Relaxed structures from a DFT study of the reaction Ni* + HfCl4(g) → [1 Hf in Ni's place, with 2 Cl adsorbed]* + NiCl2(g) at a top Ni atom (originally bonded to 5 O) on bare NiO(100)

They can include metastable forms and reference structures, such as a clean host or a free molecule. Learned potentials proposed many of the starting structures, and made any amorphous part.

A slab (Cl2HfNi79O80, net moment 2 μB), relaxed in r2SCAN+rVV10 with the first 64 atoms held:
162
Lattice="11.7531 0 0 2.9383 11.7208 0 0 0 27.5" pbc="T T F"
O 0 0.001 6
O 2.938 0.001 6
O 5.876 0.001 6
O 8.815 0.001 6
Ni 1.469 1.471 6.013
Ni 4.407 1.471 6.012
Ni 7.346 1.471 6.012
Ni 10.284 1.471 6.012
O 2.938 2.932 6
O 5.876 2.932 6
O 8.815 2.932 6
O 11.753 2.932 6
Ni 1.469 4.401 6.013
Ni 4.407 4.401 6.013
Ni 7.346 4.401 6.013
Ni 10.284 4.401 6.013
O 2.938 5.862 6
O 5.876 5.862 6
O 8.815 5.862 6
O 11.753 5.862 6
Ni 4.407 7.331 6.013
Ni 7.346 7.331 6.013
Ni 10.284 7.331 6.013
Ni 13.222 7.331 6.013
O 2.938 8.792 6
O 5.877 8.792 6
O 8.815 8.792 6
O 11.753 8.792 6
Ni 4.407 10.261 6.013
Ni 7.346 10.261 6.013
Ni 10.284 10.261 6.013
Ni 13.222 10.261 6.013
Ni 2.938 2.915 8.049
Ni 5.877 2.915 8.049
Ni 8.815 2.915 8.049
Ni 11.753 2.915 8.049
Ni 2.938 5.845 8.049
Ni 5.877 5.845 8.049
Ni 8.815 5.845 8.049
Ni 11.753 5.845 8.049
Ni 2.938 8.775 8.049
Ni 5.877 8.775 8.049
Ni 8.815 8.775 8.049
Ni 11.753 8.775 8.049
Ni 2.938 11.705 8.049
Ni 5.876 11.705 8.049
Ni 8.815 11.705 8.049
Ni 11.753 11.705 8.049
O 1.469 1.448 8.062
O 4.407 1.448 8.061
O 7.346 1.448 8.061
O 10.284 1.448 8.062
O 1.469 4.378 8.062
O 4.407 4.378 8.062
O 7.346 4.378 8.062
O 10.284 4.378 8.062
O 4.407 7.308 8.062
O 7.346 7.308 8.062
O 10.284 7.308 8.062
O 13.222 7.308 8.062
O 4.407 10.238 8.062
O 7.346 10.238 8.062
O 10.284 10.238 8.062
O 13.222 10.238 8.062
Ni 1.471 1.44 10.138
Ni 4.405 1.442 10.138
Ni 7.344 1.444 10.133
Ni 10.287 1.439 10.133
O 2.938 2.907 10.137
O 5.875 2.906 10.136
O 8.815 2.903 10.13
O 11.755 2.904 10.131
Ni 1.47 4.368 10.13
Ni 4.407 4.366 10.141
Ni 7.345 4.368 10.129
Ni 10.285 4.366 10.127
O 2.944 5.839 10.129
O 5.87 5.838 10.129
O 8.817 5.834 10.124
O 11.752 5.834 10.124
Ni 4.408 7.302 10.139
Ni 7.349 7.302 10.12
Ni 10.284 7.302 10.125
Ni 13.219 7.302 10.12
O 2.944 8.765 10.13
O 5.871 8.765 10.13
O 8.816 8.771 10.124
O 11.752 8.77 10.124
Ni 4.408 10.238 10.143
Ni 7.344 10.236 10.13
Ni 10.283 10.238 10.127
Ni 13.224 10.236 10.13
O 2.939 11.696 10.137
O 5.877 11.697 10.137
O 8.814 11.7 10.131
O 11.753 11.699 10.13
O 1.471 1.433 12.213
O 4.405 1.434 12.212
O 7.344 1.437 12.205
O 10.287 1.432 12.205
Ni 2.942 2.903 12.229
Ni 5.869 2.906 12.227
Ni 8.815 2.894 12.211
Ni 11.756 2.891 12.213
O 1.465 4.366 12.198
O 4.407 4.36 12.237
O 7.35 4.366 12.198
O 10.285 4.358 12.196
Ni 2.941 5.83 12.189
Ni 5.874 5.83 12.189
Ni 8.821 5.821 12.199
Ni 11.748 5.82 12.199
O 7.363 7.295 12.173
O 10.284 7.296 12.192
O 13.205 7.296 12.173
Ni 2.942 8.752 12.189
Ni 5.874 8.752 12.19
Ni 8.82 8.768 12.199
Ni 11.747 8.768 12.198
O 4.408 10.223 12.241
O 7.348 10.226 12.2
O 10.283 10.235 12.196
O 13.22 10.225 12.199
Ni 2.947 11.68 12.231
Ni 5.871 11.682 12.233
Ni 8.812 11.696 12.213
Ni 11.754 11.694 12.211
O 4.407 7.289 12.308
Ni 1.46 4.331 14.25
Ni 7.355 4.334 14.248
Ni 10.285 4.334 14.248
O 8.829 5.806 14.25
O 11.74 5.805 14.25
O 2.897 5.876 14.191
O 5.917 5.876 14.191
Ni 7.43 7.276 14.21
Ni 10.284 7.276 14.243
Ni 13.138 7.275 14.21
O 2.893 8.687 14.192
O 5.922 8.688 14.193
O 8.829 8.755 14.249
O 11.739 8.754 14.249
Ni 10.283 10.217 14.248
Ni 1.473 1.409 14.267
Ni 4.405 1.429 14.266
Ni 7.342 1.42 14.257
Ni 10.287 1.413 14.257
O 2.93 2.892 14.273
O 5.884 2.894 14.271
O 8.815 2.883 14.26
O 11.755 2.881 14.262
Ni 7.357 10.222 14.253
Ni 13.211 10.219 14.252
O 2.931 11.669 14.274
O 5.886 11.672 14.276
O 8.813 11.68 14.262
O 11.753 11.677 14.26
Ni 4.407 4.361 14.387
Ni 4.409 10.21 14.393
Hf 4.408 7.287 14.711
Cl 4.406 5.545 16.606
Cl 4.409 9.048 16.601

A slab (Cl2HfNi79O80, net moment 2 μB), relaxed in r2SCAN+rVV10 with the first 64 atoms held:
162
Lattice="11.7531 0 0 2.9383 11.7208 0 0 0 27.5" pbc="T T F"
O 0 0.001 6
O 2.938 0.001 6
O 5.876 0.001 6
O 8.815 0.001 6
Ni 1.469 1.471 6.013
Ni 4.407 1.471 6.012
Ni 7.346 1.471 6.012
Ni 10.284 1.471 6.012
O 2.938 2.932 6
O 5.876 2.932 6
O 8.815 2.932 6
O 11.753 2.932 6
Ni 1.469 4.401 6.013
Ni 4.407 4.401 6.013
Ni 7.346 4.401 6.013
Ni 10.284 4.401 6.013
O 2.938 5.862 6
O 5.876 5.862 6
O 8.815 5.862 6
O 11.753 5.862 6
Ni 4.407 7.331 6.013
Ni 7.346 7.331 6.013
Ni 10.284 7.331 6.013
Ni 13.222 7.331 6.013
O 2.938 8.792 6
O 5.877 8.792 6
O 8.815 8.792 6
O 11.753 8.792 6
Ni 4.407 10.261 6.013
Ni 7.346 10.261 6.013
Ni 10.284 10.261 6.013
Ni 13.222 10.261 6.013
Ni 2.938 2.915 8.049
Ni 5.877 2.915 8.049
Ni 8.815 2.915 8.049
Ni 11.753 2.915 8.049
Ni 2.938 5.845 8.049
Ni 5.877 5.845 8.049
Ni 8.815 5.845 8.049
Ni 11.753 5.845 8.049
Ni 2.938 8.775 8.049
Ni 5.877 8.775 8.049
Ni 8.815 8.775 8.049
Ni 11.753 8.775 8.049
Ni 2.938 11.705 8.049
Ni 5.876 11.705 8.049
Ni 8.815 11.705 8.049
Ni 11.753 11.705 8.049
O 1.469 1.448 8.062
O 4.407 1.448 8.061
O 7.346 1.448 8.061
O 10.284 1.448 8.062
O 1.469 4.378 8.062
O 4.407 4.378 8.062
O 7.346 4.378 8.062
O 10.284 4.378 8.062
O 4.407 7.308 8.062
O 7.346 7.308 8.062
O 10.284 7.308 8.062
O 13.222 7.308 8.062
O 4.407 10.238 8.062
O 7.346 10.238 8.062
O 10.284 10.238 8.062
O 13.222 10.238 8.062
Ni 1.466 1.442 10.126
Ni 4.41 1.44 10.126
Ni 7.348 1.439 10.129
Ni 10.281 1.444 10.129
O 2.936 2.905 10.123
O 5.881 2.905 10.123
O 8.815 2.908 10.129
O 11.751 2.908 10.129
Ni 1.466 4.373 10.13
Ni 4.408 4.367 10.12
Ni 7.349 4.373 10.13
Ni 10.283 4.377 10.136
O 2.941 5.843 10.127
O 5.874 5.843 10.128
O 8.814 5.839 10.136
O 11.753 5.838 10.136
Ni 4.407 7.302 10.138
Ni 7.351 7.303 10.143
Ni 10.284 7.302 10.14
Ni 13.217 7.302 10.143
O 2.94 8.761 10.13
O 5.874 8.761 10.13
O 8.815 8.766 10.137
O 11.754 8.765 10.137
Ni 4.407 10.236 10.122
Ni 7.348 10.23 10.131
Ni 10.285 10.227 10.136
Ni 13.219 10.23 10.131
O 2.934 11.698 10.124
O 5.878 11.698 10.124
O 8.817 11.695 10.129
O 11.753 11.695 10.13
O 1.465 1.437 12.193
O 4.412 1.432 12.193
O 7.35 1.43 12.198
O 10.28 1.44 12.198
Ni 2.934 2.892 12.198
Ni 5.885 2.889 12.199
Ni 8.816 2.902 12.212
Ni 11.749 2.905 12.21
O 4.409 4.345 12.17
O 1.47 4.363 12.197
O 7.345 4.362 12.198
O 10.282 4.371 12.207
Ni 2.943 5.829 12.186
Ni 5.872 5.829 12.187
Ni 8.809 5.837 12.23
Ni 11.758 5.837 12.229
O 7.346 7.293 12.24
O 10.284 7.297 12.217
O 13.223 7.293 12.24
Ni 2.943 8.753 12.193
Ni 5.871 8.753 12.192
Ni 8.809 8.75 12.233
Ni 11.76 8.751 12.233
O 4.406 10.243 12.175
O 7.343 10.226 12.199
O 10.285 10.22 12.208
O 13.225 10.227 12.201
Ni 5.881 11.695 12.198
Ni 8.819 11.682 12.21
Ni 11.753 11.685 12.212
Ni 14.683 11.698 12.2
O 4.407 7.291 12.311
Ni 1.464 1.433 14.245
Ni 4.413 1.402 14.244
Ni 7.351 1.405 14.249
Ni 10.279 1.428 14.25
O 2.931 2.871 14.249
Ni 1.461 4.344 14.248
Ni 4.41 4.256 14.207
Ni 7.355 4.336 14.249
O 3.002 5.771 14.188
O 5.815 5.771 14.189
O 2.999 8.794 14.196
O 5.815 8.791 14.194
Ni 4.406 10.299 14.212
O 5.888 2.863 14.25
O 8.812 2.887 14.26
O 11.753 2.895 14.258
Ni 10.283 4.357 14.262
O 8.807 5.811 14.273
O 11.76 5.813 14.272
Ni 10.284 7.275 14.27
O 8.808 8.748 14.276
O 11.76 8.751 14.276
Ni 7.355 10.214 14.251
Ni 10.286 10.197 14.261
Ni 13.213 10.221 14.253
O 5.884 11.692 14.25
O 8.816 11.666 14.258
O 11.756 11.674 14.26
O 14.68 11.699 14.252
Ni 7.337 7.28 14.391
Ni 13.23 7.284 14.393
Hf 4.406 7.278 14.709
Cl 2.647 7.275 16.601
Cl 6.151 7.275 16.605

A slab (Cl2HfNi79O80, net moment 2 μB), relaxed in r2SCAN+rVV10 with the first 64 atoms held:
162
Lattice="11.7531 0 0 2.9383 11.7208 0 0 0 27.5" pbc="T T F"
O 0 0.001 6
O 2.938 0.001 6
O 5.876 0.001 6
O 8.815 0.001 6
Ni 1.469 1.471 6.013
Ni 4.407 1.471 6.012
Ni 7.346 1.471 6.012
Ni 10.284 1.471 6.012
O 2.938 2.932 6
O 5.876 2.932 6
O 8.815 2.932 6
O 11.753 2.932 6
Ni 1.469 4.401 6.013
Ni 4.407 4.401 6.013
Ni 7.346 4.401 6.013
Ni 10.284 4.401 6.013
O 2.938 5.862 6
O 5.876 5.862 6
O 8.815 5.862 6
O 11.753 5.862 6
Ni 4.407 7.331 6.013
Ni 7.346 7.331 6.013
Ni 10.284 7.331 6.013
Ni 13.222 7.331 6.013
O 2.938 8.792 6
O 5.877 8.792 6
O 8.815 8.792 6
O 11.753 8.792 6
Ni 4.407 10.261 6.013
Ni 7.346 10.261 6.013
Ni 10.284 10.261 6.013
Ni 13.222 10.261 6.013
Ni 2.938 2.915 8.049
Ni 5.877 2.915 8.049
Ni 8.815 2.915 8.049
Ni 11.753 2.915 8.049
Ni 2.938 5.845 8.049
Ni 5.877 5.845 8.049
Ni 8.815 5.845 8.049
Ni 11.753 5.845 8.049
Ni 2.938 8.775 8.049
Ni 5.877 8.775 8.049
Ni 8.815 8.775 8.049
Ni 11.753 8.775 8.049
Ni 2.938 11.705 8.049
Ni 5.876 11.705 8.049
Ni 8.815 11.705 8.049
Ni 11.753 11.705 8.049
O 1.469 1.448 8.062
O 4.407 1.448 8.061
O 7.346 1.448 8.061
O 10.284 1.448 8.062
O 1.469 4.378 8.062
O 4.407 4.378 8.062
O 7.346 4.378 8.062
O 10.284 4.378 8.062
O 4.407 7.308 8.062
O 7.346 7.308 8.062
O 10.284 7.308 8.062
O 13.222 7.308 8.062
O 4.407 10.238 8.062
O 7.346 10.238 8.062
O 10.284 10.238 8.062
O 13.222 10.238 8.062
Ni 1.471 1.441 10.128
Ni 4.408 1.441 10.128
Ni 7.345 1.441 10.127
Ni 10.284 1.442 10.127
O 2.943 2.906 10.127
O 5.875 2.911 10.132
O 8.81 2.904 10.125
O 11.755 2.905 10.124
Ni 1.471 4.37 10.125
Ni 4.407 4.371 10.133
Ni 7.347 4.373 10.132
Ni 10.281 4.371 10.125
O 2.946 5.839 10.143
O 5.872 5.843 10.141
O 8.808 5.836 10.132
O 11.756 5.838 10.114
Ni 4.406 7.302 10.142
Ni 7.35 7.302 10.136
Ni 10.279 7.303 10.136
Ni 13.224 7.303 10.14
O 2.946 8.765 10.145
O 5.872 8.762 10.143
O 8.808 8.768 10.133
O 11.756 8.767 10.117
Ni 4.406 10.231 10.136
Ni 7.348 10.23 10.133
Ni 10.281 10.232 10.126
Ni 13.224 10.233 10.126
O 2.943 11.697 10.127
O 5.876 11.693 10.132
O 8.811 11.699 10.127
O 11.753 11.698 10.125
O 1.474 1.431 12.197
O 4.409 1.436 12.2
O 7.342 1.438 12.195
O 10.285 1.435 12.192
Ni 2.94 2.892 12.207
Ni 5.88 2.897 12.21
Ni 8.813 2.897 12.206
Ni 11.753 2.899 12.202
O 1.488 4.349 12.183
O 10.272 4.347 12.178
O 4.407 4.375 12.216
O 7.341 4.37 12.205
Ni 2.918 5.83 12.223
Ni 5.883 5.822 12.209
Ni 8.831 5.836 12.226
Ni 11.75 5.832 12.17
O 7.336 7.296 12.221
O 10.269 7.292 12.206
O 13.243 7.292 12.227
Ni 11.75 8.749 12.176
Ni 2.917 8.754 12.23
Ni 5.884 8.762 12.213
Ni 8.833 8.753 12.229
O 4.407 10.214 12.22
O 7.342 10.221 12.207
O 10.274 10.243 12.182
O 13.239 10.238 12.186
Ni 2.939 11.695 12.206
Ni 5.88 11.689 12.211
Ni 8.814 11.69 12.207
Ni 11.752 11.69 12.202
O 4.405 7.292 12.297
O 11.749 5.724 14.12
O 11.748 8.843 14.127
Ni 1.467 1.426 14.25
Ni 7.349 1.414 14.249
Ni 10.282 1.426 14.246
O 11.754 2.87 14.244
Ni 1.448 4.328 14.238
Ni 10.286 4.346 14.239
Ni 10.284 10.216 14.241
Ni 13.201 10.237 14.241
O 11.753 11.698 14.244
Ni 4.412 1.406 14.253
O 2.942 2.872 14.259
O 5.881 2.881 14.259
O 8.813 2.883 14.255
Ni 4.408 4.274 14.257
Ni 7.372 4.332 14.258
O 2.942 5.798 14.305
O 5.88 5.815 14.275
O 8.82 5.806 14.27
Ni 7.439 7.276 14.267
O 5.88 8.749 14.279
O 2.939 8.766 14.311
O 8.82 8.756 14.274
Ni 7.371 10.22 14.261
Ni 4.406 10.282 14.265
O 2.939 11.688 14.258
O 5.88 11.677 14.261
O 8.814 11.681 14.258
Ni 10.362 7.284 14.431
Ni 13.004 7.285 14.467
Hf 4.379 7.28 14.565
Cl 11.695 7.28 16.499
Cl 4.495 7.278 16.934

A slab (Cl2HfNi79O80, net moment 2 μB), relaxed in r2SCAN+rVV10 with the first 64 atoms held:
162
Lattice="11.7531 0 0 2.9383 11.7208 0 0 0 27.5" pbc="T T F"
O 0 0.001 6
O 2.938 0.001 6
O 5.876 0.001 6
O 8.815 0.001 6
Ni 1.469 1.471 6.013
Ni 4.407 1.471 6.012
Ni 7.346 1.471 6.012
Ni 10.284 1.471 6.012
O 2.938 2.932 6
O 5.876 2.932 6
O 8.815 2.932 6
O 11.753 2.932 6
Ni 1.469 4.401 6.013
Ni 4.407 4.401 6.013
Ni 7.346 4.401 6.013
Ni 10.284 4.401 6.013
O 2.938 5.862 6
O 5.876 5.862 6
O 8.815 5.862 6
O 11.753 5.862 6
Ni 4.407 7.331 6.013
Ni 7.346 7.331 6.013
Ni 10.284 7.331 6.013
Ni 13.222 7.331 6.013
O 2.938 8.792 6
O 5.877 8.792 6
O 8.815 8.792 6
O 11.753 8.792 6
Ni 4.407 10.261 6.013
Ni 7.346 10.261 6.013
Ni 10.284 10.261 6.013
Ni 13.222 10.261 6.013
Ni 2.938 2.915 8.049
Ni 5.877 2.915 8.049
Ni 8.815 2.915 8.049
Ni 11.753 2.915 8.049
Ni 2.938 5.845 8.049
Ni 5.877 5.845 8.049
Ni 8.815 5.845 8.049
Ni 11.753 5.845 8.049
Ni 2.938 8.775 8.049
Ni 5.877 8.775 8.049
Ni 8.815 8.775 8.049
Ni 11.753 8.775 8.049
Ni 2.938 11.705 8.049
Ni 5.876 11.705 8.049
Ni 8.815 11.705 8.049
Ni 11.753 11.705 8.049
O 1.469 1.448 8.062
O 4.407 1.448 8.061
O 7.346 1.448 8.061
O 10.284 1.448 8.062
O 1.469 4.378 8.062
O 4.407 4.378 8.062
O 7.346 4.378 8.062
O 10.284 4.378 8.062
O 4.407 7.308 8.062
O 7.346 7.308 8.062
O 10.284 7.308 8.062
O 13.222 7.308 8.062
O 4.407 10.238 8.062
O 7.346 10.238 8.062
O 10.284 10.238 8.062
O 13.222 10.238 8.062
Ni 1.468 1.442 10.13
Ni 4.407 1.442 10.129
Ni 7.347 1.439 10.129
Ni 10.285 1.442 10.13
O 2.939 2.907 10.129
O 5.876 2.908 10.127
O 8.813 2.904 10.124
O 11.755 2.906 10.128
Ni 1.469 4.373 10.132
Ni 4.406 4.369 10.13
Ni 7.348 4.37 10.128
Ni 10.284 4.371 10.128
O 2.944 5.839 10.14
O 5.873 5.84 10.132
O 8.811 5.836 10.126
O 11.755 5.837 10.124
Ni 4.405 7.301 10.141
Ni 7.348 7.302 10.129
Ni 10.284 7.302 10.13
Ni 13.222 7.302 10.145
O 2.943 8.764 10.143
O 5.872 8.764 10.133
O 8.812 8.768 10.127
O 11.755 8.767 10.125
Ni 4.405 10.233 10.133
Ni 7.346 10.233 10.128
Ni 10.284 10.232 10.128
Ni 13.223 10.231 10.134
O 2.939 11.695 10.13
O 5.875 11.695 10.128
O 8.812 11.699 10.125
O 11.755 11.695 10.128
O 1.469 1.434 12.198
O 4.407 1.437 12.198
O 7.346 1.434 12.196
O 10.284 1.435 12.197
Ni 2.935 2.897 12.211
Ni 5.881 2.892 12.206
Ni 8.815 2.894 12.207
Ni 11.752 2.902 12.21
O 1.479 4.361 12.204
O 4.41 4.366 12.202
O 7.343 4.364 12.196
O 10.274 4.354 12.185
Ni 2.929 5.83 12.218
Ni 5.881 5.821 12.196
Ni 8.819 5.827 12.209
Ni 11.753 5.831 12.199
O 7.341 7.296 12.205
O 10.272 7.296 12.196
O 13.235 7.292 12.234
Ni 2.929 8.753 12.224
Ni 5.881 8.762 12.2
Ni 8.82 8.761 12.209
Ni 11.755 8.753 12.204
O 4.408 10.223 12.208
O 7.342 10.227 12.197
O 10.277 10.235 12.187
O 13.232 10.226 12.208
Ni 2.934 11.692 12.212
Ni 5.878 11.694 12.207
Ni 8.815 11.691 12.207
Ni 11.755 11.686 12.21
O 4.412 7.292 12.292
Ni 4.415 4.27 14.246
Ni 7.366 4.327 14.249
Ni 10.28 4.343 14.245
O 5.885 5.812 14.24
O 11.708 5.771 14.189
O 5.885 8.751 14.243
O 11.708 8.792 14.195
Ni 10.28 10.212 14.245
Ni 1.465 1.433 14.253
Ni 4.409 1.409 14.251
Ni 7.351 1.407 14.251
Ni 10.283 1.42 14.252
O 2.935 2.877 14.258
O 5.885 2.874 14.255
O 8.81 2.879 14.256
O 11.755 2.883 14.253
Ni 1.445 4.356 14.269
O 2.987 5.778 14.28
O 8.81 5.812 14.254
Ni 7.408 7.276 14.256
Ni 10.299 7.277 14.268
O 8.811 8.746 14.254
O 2.986 8.787 14.285
Ni 7.365 10.222 14.25
Ni 13.199 10.209 14.272
Ni 4.414 10.287 14.254
O 2.933 11.687 14.26
O 5.882 11.684 14.257
O 8.812 11.677 14.256
O 11.757 11.682 14.253
Ni 13.096 7.284 14.441
Hf 4.387 7.279 14.601
Cl 12.973 7.277 16.657
Cl 4.877 7.274 16.916
